Relaxed surfaces of CsRbNi18In16Sb4 (R3m)

Miller indices refer to the conventional cell with roughly a = 5.3 Å, c = 95.2 Å. A slab's termination, or an adsorbate's site, needn't be the most stable one. Unless it was free, the lattice is the bulk crystal's, which may come from another functional.

A (0001) slab (2 Cs, 32 In, 36 Ni, 2 Rb and 8 Sb atoms), relaxed in r2SCAN+rVV10 with the first 64 atoms held:
80
Lattice="5.2504 0 0 0 9.0939 0 0 0 48.1112" pbc="T T F"
In 2.625 1.516 14.316
In 0 3.031 14.316
In 0 6.063 14.316
In 2.625 7.578 14.316
In 0 0 16.481
Ni 2.625 -0.001 16.454
Ni 1.312 2.274 16.454
Ni 3.938 2.274 16.454
Ni 0 4.546 16.454
In 2.625 4.547 16.481
Ni 1.313 6.821 16.454
Ni 3.937 6.821 16.454
In 2.625 1.516 18.607
In 0 3.031 18.609
In 0 6.063 18.607
In 2.625 7.578 18.609
In 0 0 20.754
Ni 2.625 0.001 20.751
Ni 1.313 2.273 20.751
Ni 3.937 2.273 20.751
Ni 0 4.548 20.751
In 2.625 4.547 20.754
Ni 1.312 6.82 20.751
Ni 3.938 6.82 20.751
In 2.625 1.516 22.896
In 0 3.031 22.894
In 0 6.063 22.896
In 2.625 7.578 22.894
In 0 0 25.035
Ni 2.625 -0.001 25.038
Ni 1.312 2.274 25.038
Ni 3.938 2.274 25.038
Ni 0 4.546 25.038
In 2.625 4.547 25.035
Ni 1.313 6.821 25.038
Ni 3.937 6.821 25.038
In 2.625 1.516 27.181
In 0 3.031 27.183
In 0 6.063 27.181
In 2.625 7.578 27.183
In 0 0 29.308
Ni 2.625 0.001 29.336
Ni 1.313 2.273 29.336
Ni 3.937 2.273 29.336
Ni 0 4.548 29.336
In 2.625 4.547 29.308
Ni 1.312 6.82 29.336
Ni 3.939 6.82 29.336
In 2.625 1.516 31.475
In 0 3.031 31.472
In 0 6.063 31.475
In 2.625 7.578 31.472
In 0 0 33.391
In 2.625 4.547 33.391
Ni 2.625 0 33.655
Ni 1.312 2.274 33.655
Ni 3.938 2.274 33.655
Ni 0 4.547 33.655
Ni 1.313 6.821 33.655
Ni 3.938 6.821 33.655
Sb 2.625 1.516 35.684
Sb 0 3.031 35.685
Sb 0 6.063 35.684
Sb 2.625 7.578 35.685
Rb 0 0 8.07
Sb 2.625 1.538 10.109
Sb 0 3.054 10.087
Sb 0 6.04 10.087
Sb 2.625 7.556 10.109
Ni 2.625 0 12.144
Ni 1.309 2.278 12.146
Ni 3.942 2.278 12.146
Ni 0 4.547 12.149
Ni 1.309 6.816 12.146
Ni 3.942 6.816 12.146
In 2.625 4.547 12.349
In 0 0 12.374
Cs 0 0.014 38.064
Cs 2.625 4.533 38.054
Rb 0 2.932 42.383
